Relaxed structures from a DFT study of an O vacancy in a stack of monoclinic HfO2(010) between TiN(001) electrodes with 7.5 more O per nm²

They can include metastable forms and reference structures, such as a clean host or a free molecule. Learned potentials proposed many of the starting structures, and made any amorphous part.

A periodic cell (Hf56N60O127Ti60), relaxed in r2SCAN:
303
Lattice="10.59 0 0 3.6134 10.0883 0 0.1705 -0.6816 30.7804" pbc="T T T"
Ti 1.585 4.24 0.046
Ti 3.898 5.977 0.057
Ti 12.765 8.49 0.051
Ti 3.304 1.721 0.172
N 10.102 4.828 0.23
N 8.307 7.234 0.17
N 9.595 0.376 0.346
N 1.236 2.165 0.331
N 7.588 3.098 0.343
N 3.603 3.856 0.315
N 5.963 5.482 0.254
N 12.446 6.377 0.275
N 4.275 7.981 0.35
N 10.72 8.893 0.266
N 5.318 1.431 0.365
N 6.596 9.707 0.363
Ti 8.335 7.228 2.117
Ti 7.708 3.017 2.244
Ti 10.039 4.723 2.16
Ti 9.472 0.501 2.3
N 7.409 0.917 2.263
Ti 5.354 1.336 2.349
Ti 1.196 2.176 2.333
N 12.111 4.281 2.29
N 8.03 5.146 2.31
Ti 5.995 5.543 2.282
N 3.915 5.95 2.323
Ti 12.419 6.376 2.326
N 12.761 8.469 2.336
Ti 10.673 8.902 2.281
Ti 6.613 9.681 2.347
N 0.941 0.049 2.376
N 3.28 1.749 2.366
N 9.752 2.612 2.397
N 5.65 3.45 2.406
Ti 3.624 3.864 2.381
N 10.366 6.803 2.386
N 6.308 7.611 2.396
Ti 4.257 8.037 2.375
N 8.652 9.302 2.377
Ti 12.099 4.296 4.447
Ti 0.917 0.063 4.496
N 9.456 0.489 4.463
Ti 7.404 0.912 4.472
N 5.351 1.332 4.477
Ti 3.292 1.75 4.493
N 1.222 2.176 4.466
Ti 9.752 2.626 4.465
N 7.713 3.03 4.488
Ti 5.675 3.454 4.502
N 3.593 3.855 4.49
N 10.068 4.704 4.478
Ti 8.037 5.12 4.489
N 5.982 5.529 4.486
Ti 3.914 5.951 4.492
N 12.43 6.382 4.484
Ti 10.371 6.796 4.471
N 8.343 7.209 4.504
Ti 6.315 7.616 4.527
N 4.231 8.052 4.49
Ti 12.741 8.461 4.458
N 10.705 8.889 4.462
Ti 8.671 9.276 4.493
N 6.603 9.729 4.493
N 0.935 0.065 6.601
Ti 9.439 0.487 6.606
Ti 5.369 1.326 6.593
N 3.277 1.76 6.608
Ti 1.189 2.227 6.596
N 9.759 2.603 6.585
N 5.659 3.443 6.629
Ti 3.562 3.891 6.603
N 12.111 4.292 6.608
N 8.041 5.12 6.589
Ti 4.194 8.035 6.609
N 12.756 8.472 6.58
Ti 10.712 8.892 6.639
N 8.659 9.309 6.616
Ti 6.632 9.705 6.604
N 7.41 0.916 6.662
Ti 7.75 3.017 6.67
Ti 10.078 4.693 6.748
Ti 5.994 5.53 6.671
N 3.908 5.949 6.671
Ti 12.421 6.377 6.672
N 10.382 6.778 6.659
Ti 8.368 7.187 6.749
N 6.295 7.627 6.685
N 9.488 0.414 8.595
N 5.306 1.384 8.562
N 1.194 2.177 8.581
N 10.703 8.866 8.612
N 7.723 3.016 8.693
N 3.527 3.879 8.703
N 5.963 5.511 8.698
N 12.436 6.454 8.699
N 8.328 7.231 8.733
N 4.221 8.05 8.659
N 6.659 9.73 8.681
Ti 0.897 0.112 8.796
Ti 3.288 1.759 8.82
N 10.117 4.663 8.756
Ti 5.648 3.392 8.935
Ti 3.933 5.895 8.928
Ti 6.258 7.726 8.919
Ti 7.448 0.896 9.022
Ti 8.713 9.425 9.226
Ti 12.029 4.163 9.294
Ti 10.384 6.876 9.252
Ti 12.782 8.412 9.268
Ti 9.723 2.542 9.447
Ti 8.053 5.041 9.594
O 6.346 0.349 10.451
O 0.977 0.347 10.553
O 8.612 1.261 10.623
O 3.336 1.787 10.63
O 11.081 3.091 10.746
O 5.685 3.301 10.712
O 9.398 6.158 10.836
O 11.317 7.817 10.786
O 6.029 7.907 10.849
O 8.732 3.696 10.947
O 4.009 5.837 10.878
O 12.114 5.205 10.967
O 13.638 8.37 11.004
O 8.484 8.675 11.017
O 6.998 5.512 11.088
Hf 10.365 4.68 11.93
Hf 4.784 9.094 11.94
Hf 5.276 4.752 12.029
Hf 10.226 9.178 11.992
Hf 12.903 6.765 12.094
Hf 7.595 7.123 12.167
Hf 8.311 2.107 12.386
Hf 2.967 1.935 12.504
O 6.787 0.87 13.011
O 1.457 0.751 13.1
O 4.435 3.272 13.288
O 11.386 5.892 13.258
O 6.142 6.004 13.339
O 9.754 3.296 13.392
O 7.069 3.375 13.45
O 8.765 5.76 13.448
O 9.004 8.293 13.441
O 6.343 8.448 13.401
O 11.632 8.374 13.385
O 1.818 3.269 13.507
O 3.492 5.693 13.467
O 3.658 8.221 13.453
O 4.127 0.79 13.646
O 9.369 0.835 13.63
Hf 10.994 1.941 14.449
Hf 5.727 1.971 14.41
Hf 10.243 6.986 14.497
Hf 4.921 7.01 14.557
Hf 3.076 4.221 14.902
Hf 8.373 4.266 14.88
Hf 12.869 9.244 14.856
Hf 7.588 9.252 14.906
O 0.355 0.234 15.593
O 5.684 0.25 15.566
O 4.734 5.305 15.674
O 10.035 5.316 15.664
O 4.299 2.828 15.944
O 6.95 2.849 15.949
O 11.451 7.901 15.95
O 1.646 2.836 15.991
O 9.589 2.846 15.972
O 3.489 7.88 16.042
O 6.151 7.909 15.971
O 8.79 7.88 16.026
O 3.021 0.263 16.333
O 8.317 0.256 16.322
O 7.41 5.346 16.284
O 12.701 5.338 16.273
Hf 10.219 9.285 17.041
Hf 5.749 4.224 17.051
Hf 11.028 4.224 17.053
Hf 4.91 9.289 17.063
Hf 3.045 1.971 17.478
Hf 8.343 1.962 17.468
Hf 7.519 7.016 17.505
Hf 12.806 7.013 17.501
O 1.332 0.914 18.168
O 6.621 0.913 18.155
O 5.817 5.94 18.2
O 11.107 5.942 18.196
O 4.477 3.347 18.5
O 9.77 3.346 18.513
O 8.95 8.402 18.538
O 1.832 3.362 18.606
O 7.129 3.358 18.595
O 3.653 8.4 18.551
O 6.301 8.403 18.597
O 11.597 8.403 18.594
O 3.163 5.938 18.933
O 8.458 5.939 18.936
O 3.971 0.909 18.959
O 9.266 0.903 18.953
Hf 5.697 1.964 19.639
Hf 10.987 1.965 19.644
Hf 4.873 7.011 19.645
Hf 10.168 7.015 19.645
Hf 3.104 4.227 20.079
Hf 8.398 4.225 20.079
Hf 7.576 9.274 20.077
Hf 12.869 9.273 20.084
O 0.392 0.24 20.755
O 5.688 0.244 20.754
O 4.815 5.301 20.787
O 10.11 5.297 20.782
O 1.674 2.835 21.121
O 6.966 2.841 21.119
O 6.146 7.877 21.111
O 11.442 7.877 21.116
O 4.322 2.838 21.169
O 9.614 2.832 21.165
O 3.502 7.891 21.217
O 8.796 7.891 21.195
O 7.457 5.299 21.521
O 12.759 5.295 21.522
O 3.036 0.236 21.553
O 8.327 0.24 21.552
Hf 5.761 4.231 22.228
Hf 11.051 4.22 22.218
Hf 4.931 9.267 22.247
Hf 10.224 9.273 22.247
Hf 8.348 1.95 22.672
Hf 3.06 1.951 22.663
Hf 7.536 7.022 22.669
Hf 12.832 7.006 22.679
O 1.332 0.893 23.369
O 6.621 0.893 23.388
O 11.175 5.887 23.438
O 5.876 5.902 23.462
O 4.488 3.353 23.681
O 9.777 3.351 23.666
O 6.329 8.407 23.726
O 8.972 8.403 23.734
O 11.619 8.391 23.747
O 1.827 3.328 23.759
O 7.114 3.329 23.763
O 3.678 8.403 23.776
O 8.563 5.925 24.024
O 9.258 0.897 24.142
O 3.255 5.93 24.06
O 3.977 0.92 24.151
Hf 10.971 1.966 24.831
Hf 4.909 7.034 24.846
Hf 10.206 7.007 24.816
Hf 5.678 1.975 24.863
Hf 3.055 4.225 25.175
Hf 8.328 4.262 25.176
Hf 7.537 9.299 25.305
Hf 12.853 9.27 25.315
O 10.834 0.334 26.045
O 5.561 0.319 26.11
O 9.542 2.952 26.225
O 11.49 7.887 26.24
O 6.137 8.003 26.208
O 1.627 2.802 26.333
O 6.903 2.878 26.331
O 4.302 3.006 26.28
O 4.503 5.55 26.293
O 9.827 5.494 26.264
O 8.824 7.938 26.302
O 7.204 5.349 26.416
O 12.471 5.258 26.407
O 3.543 7.97 26.454
O 8.15 0.284 26.697
O 2.883 0.375 26.677
Hf 10.254 9.119 27.337
Hf 4.985 9.284 27.36
Hf 10.987 4.164 27.531
Hf 5.71 4.42 27.606
Hf 8.314 2.074 27.683
Hf 2.819 6.457 27.74
Hf 3.173 2.115 27.801
Hf 8.305 6.508 27.755
O 10.033 2.626 28.613
O 4.933 2.815 28.718
O 11.672 5.701 28.658
O 6.604 5.925 28.727
O 9.961 7.49 28.75
O 0.627 0.31 28.949
O 1.932 3.291 28.919
O 7.261 3.407 28.92
O 9.251 5.044 28.862
O 4.054 5.351 28.903
O 7.682 8.133 28.915
O 6.323 -0.158 29.123
O 13.013 7.925 29.051
O 5.257 8.188 29.052
O 3.32 0.754 29.206
O 8.533 0.797 29.246
Ti 10.242 1.405 30.048
Ti 10.587 6.131 30.155
Ti 8.896 8.608 30.231
Ti 6.433 7.084 30.262
Ti 8.212 4.343 30.436
Ti 5.774 2.83 30.472
Ti 4.819 9.291 30.567
Ti 7.483 0.293 30.708

A periodic cell (Hf56N60O127Ti60), relaxed in r2SCAN:
303
Lattice="10.59 0 0 3.6134 10.0883 0 0.1705 -0.6816 30.7804" pbc="T T T"
Ti 1.543 4.249 0.043
Ti 3.85 5.984 0.042
Ti 12.705 8.497 0.05
Ti 3.254 1.725 0.173
N 10.052 4.849 0.223
N 5.917 5.504 0.244
N 8.258 7.236 0.159
N 9.55 0.379 0.349
N 1.186 2.172 0.33
N 7.526 3.111 0.346
N 3.553 3.864 0.308
N 12.393 6.387 0.267
N 10.674 8.898 0.267
N 5.267 1.439 0.358
N 4.225 7.983 0.351
N 6.544 9.704 0.356
Ti 9.983 4.734 2.145
Ti 8.282 7.236 2.103
Ti 7.653 3.027 2.248
Ti 9.417 0.511 2.295
N 7.353 0.928 2.259
Ti 5.302 1.346 2.344
Ti 1.139 2.192 2.331
N 12.055 4.291 2.281
N 7.977 5.158 2.312
Ti 5.937 5.554 2.286
N 3.86 5.959 2.317
Ti 12.37 6.379 2.325
N 12.706 8.481 2.337
Ti 10.614 8.918 2.276
Ti 6.557 9.695 2.345
N 0.883 0.06 2.384
N 3.224 1.758 2.356
N 9.697 2.623 2.404
N 5.595 3.462 2.397
Ti 3.57 3.871 2.372
N 10.306 6.813 2.393
N 6.255 7.619 2.395
Ti 4.198 8.05 2.37
N 8.599 9.309 2.368
Ti 12.032 4.298 4.442
Ti 0.859 0.074 4.511
N 9.39 0.507 4.463
Ti 7.343 0.931 4.477
N 5.289 1.344 4.479
Ti 3.239 1.764 4.469
N 1.165 2.191 4.476
Ti 9.688 2.654 4.471
N 7.654 3.044 4.493
Ti 5.619 3.461 4.496
N 3.533 3.866 4.477
N 10.012 4.716 4.464
Ti 7.991 5.123 4.492
N 5.93 5.538 4.478
Ti 3.852 5.968 4.493
N 12.365 6.396 4.479
Ti 10.313 6.801 4.465
N 8.288 7.22 4.505
Ti 6.273 7.62 4.515
N 4.17 8.059 4.467
Ti 12.663 8.476 4.46
N 10.644 8.898 4.467
Ti 8.607 9.291 4.486
N 6.547 9.739 4.479
N 0.869 0.081 6.584
Ti 9.339 0.519 6.589
Ti 5.282 1.353 6.622
N 3.216 1.773 6.592
Ti 1.158 2.258 6.594
N 9.706 2.619 6.603
N 5.595 3.455 6.629
Ti 3.504 3.886 6.605
N 12.043 4.307 6.592
N 7.989 5.134 6.598
Ti 5.935 5.539 6.646
Ti 4.125 8.023 6.556
N 12.692 8.494 6.556
N 8.602 9.32 6.587
Ti 6.617 9.725 6.573
N 7.333 0.934 6.687
Ti 7.679 3.023 6.678
N 3.842 5.965 6.652
Ti 12.344 6.389 6.668
N 10.314 6.789 6.681
N 6.24 7.636 6.657
Ti 10.635 8.925 6.668
Ti 8.319 7.205 6.79
Ti 10.024 4.69 6.872
Ti 0.849 0.057 8.495
N 9.453 0.419 8.603
N 5.196 1.41 8.603
N 3.495 3.925 8.612
N 4.155 8.078 8.63
N 6.509 9.736 8.631
N 1.185 2.084 8.66
N 7.634 3.042 8.705
N 5.904 5.539 8.679
N 12.383 6.549 8.681
N 8.233 7.281 8.742
N 10.643 8.892 8.654
N 10.047 4.641 8.788
Ti 3.847 5.997 8.827
Ti 5.551 3.444 8.902
Ti 6.21 7.699 8.889
Ti 7.341 0.892 9.045
Ti 3.201 1.753 9.159
Ti 10.395 6.944 9.255
Ti 12.777 8.505 9.276
Ti 9.629 2.57 9.452
Ti 1.566 4.003 9.48
Ti 8.475 9.58 9.474
Ti 7.98 5.032 9.573
O 6.312 0.394 10.532
O 8.559 1.278 10.611
O 3.631 0.694 10.728
O 2.717 2.98 10.663
O 5.478 3.325 10.691
O 10.848 3.024 10.808
O 3.898 5.977 10.845
O 9.339 6.191 10.831
O 11.397 7.862 10.814
O 6.048 7.962 10.811
O 11.985 5.269 10.946
O 8.589 3.736 10.974
O 13.74 8.652 10.989
O 6.899 5.538 11.055
O 8.57 8.586 11.119
Hf 10.284 4.718 11.918
Hf 5.14 4.828 11.97
Hf 4.88 9.06 12.016
Hf 10.272 9.18 12.039
Hf 12.893 6.82 12.068
Hf 7.635 7.054 12.165
Hf 3.141 1.919 12.296
Hf 8.351 2.108 12.398
O 1.43 0.835 12.685
O 6.846 0.855 13.057
O 11.413 5.887 13.246
O 4.514 3.27 13.274
O 6.135 5.98 13.312
O 9.803 3.302 13.401
O 3.5 5.66 13.426
O 8.788 5.736 13.442
O 3.739 8.165 13.412
O 6.378 8.443 13.406
O 11.721 8.363 13.39
O 1.933 3.149 13.506
O 7.142 3.329 13.51
O 9.072 8.277 13.502
O 9.447 0.821 13.606
O 4.138 0.798 13.715
Hf 11.082 1.94 14.377
Hf 5.765 1.963 14.432
Hf 10.304 6.963 14.525
Hf 4.969 6.964 14.58
Hf 3.119 4.161 14.864
Hf 8.421 4.223 14.902
Hf 7.664 9.246 14.915
Hf 12.936 9.257 14.852
O 0.524 0.181 15.448
O 5.759 0.231 15.586
O 4.773 5.274 15.667
O 10.075 5.293 15.669
O 11.507 7.893 15.948
O 1.697 2.812 15.978
O 4.352 2.808 15.953
O 7.004 2.83 15.986
O 9.663 2.803 15.955
O 3.536 7.88 16.026
O 6.207 7.882 15.964
O 8.854 7.858 16.058
O 2.158 5.315 16.247
O 8.418 0.236 16.335
O 7.451 5.333 16.285
O 3.104 0.226 16.377
Hf 11.088 4.198 17.042
Hf 4.971 9.274 17.049
Hf 5.792 4.211 17.061
Hf 10.278 9.264 17.059
Hf 3.092 1.955 17.474
Hf 8.396 1.955 17.472
Hf 7.568 7.003 17.508
Hf 12.854 6.987 17.486
O 1.346 0.909 18.127
O 6.677 0.897 18.161
O 5.858 5.929 18.199
O 11.156 5.924 18.187
O 4.52 3.333 18.503
O 9.811 3.334 18.501
O 3.7 8.384 18.535
O 1.874 3.344 18.602
O 7.171 3.347 18.604
O 6.343 8.395 18.59
O 8.999 8.394 18.551
O 11.649 8.379 18.593
O 3.207 5.922 18.925
O 8.503 5.926 18.936
O 4.003 0.903 18.971
O 9.304 0.893 18.964
Hf 5.74 1.95 19.64
Hf 11.027 1.952 19.639
Hf 4.912 7.001 19.64
Hf 10.214 6.996 19.642
Hf 3.143 4.215 20.078
Hf 8.436 4.213 20.082
Hf 7.616 9.262 20.079
Hf 12.911 9.259 20.081
O 0.443 0.222 20.738
O 5.728 0.231 20.755
O 4.85 5.291 20.784
O 10.15 5.283 20.78
O 1.711 2.824 21.116
O 7.002 2.828 21.122
O 6.184 7.867 21.105
O 11.479 7.865 21.115
O 4.36 2.827 21.168
O 9.652 2.817 21.159
O 3.54 7.879 21.213
O 8.836 7.876 21.195
O 2.204 5.284 21.519
O 7.491 5.288 21.519
O 3.075 0.222 21.557
O 8.37 0.223 21.555
Hf 5.792 4.221 22.227
Hf 11.086 4.208 22.218
Hf 4.967 9.256 22.247
Hf 10.26 9.259 22.248
Hf 3.089 1.943 22.658
Hf 8.378 1.939 22.669
Hf 7.568 7.014 22.665
Hf 12.863 6.998 22.676
O 1.356 0.885 23.361
O 6.651 0.883 23.383
O 11.205 5.878 23.435
O 5.905 5.895 23.458
O 4.513 3.347 23.678
O 9.802 3.341 23.659
O 6.359 8.397 23.723
O 9.002 8.393 23.731
O 1.852 3.317 23.756
O 7.139 3.318 23.759
O 3.708 8.394 23.772
O 11.649 8.379 23.752
O 8.592 5.916 24.017
O 4.004 0.911 24.145
O 9.282 0.886 24.142
O 3.282 5.921 24.054
Hf 10.992 1.955 24.826
Hf 4.935 7.023 24.844
Hf 10.232 6.996 24.816
Hf 5.698 1.965 24.855
Hf 3.073 4.222 25.173
Hf 8.345 4.259 25.171
Hf 7.563 9.293 25.301
Hf 12.878 9.263 25.32
O 10.863 0.324 26.04
O 5.589 0.31 26.102
O 9.551 2.942 26.218
O 6.164 7.993 26.208
O 1.635 2.796 26.331
O 6.907 2.876 26.326
O 4.312 2.997 26.276
O 4.514 5.542 26.283
O 9.835 5.487 26.256
O 8.847 7.934 26.296
O 11.517 7.872 26.251
O 12.479 5.25 26.402
O 7.207 5.342 26.403
O 3.566 7.967 26.455
O 8.171 0.276 26.699
O 2.909 0.372 26.666
Hf 10.271 9.112 27.341
Hf 5.016 9.278 27.358
Hf 10.985 4.156 27.525
Hf 5.708 4.408 27.594
Hf 8.307 2.075 27.678
Hf 2.796 6.474 27.734
Hf 8.289 6.513 27.744
Hf 3.164 2.119 27.798
O 10.021 2.624 28.613
O 11.649 5.705 28.644
O 4.908 2.822 28.723
O 6.588 5.919 28.713
O 9.935 7.492 28.747
O 9.227 5.046 28.85
O 0.591 0.28 28.938
O 1.912 3.294 28.912
O 7.245 3.408 28.908
O 4.024 5.362 28.898
O 7.65 8.136 28.901
O 12.965 7.933 29.049
O 5.222 8.16 29.047
O 6.286 -0.157 29.116
O 3.262 0.754 29.201
O 8.491 0.812 29.252
Ti 10.224 1.38 30.027
Ti 10.557 6.121 30.144
Ti 8.858 8.611 30.217
Ti 6.397 7.061 30.259
Ti 8.168 4.353 30.42
Ti 5.726 2.842 30.483
Ti 4.782 9.261 30.563
Ti 7.431 0.316 30.713
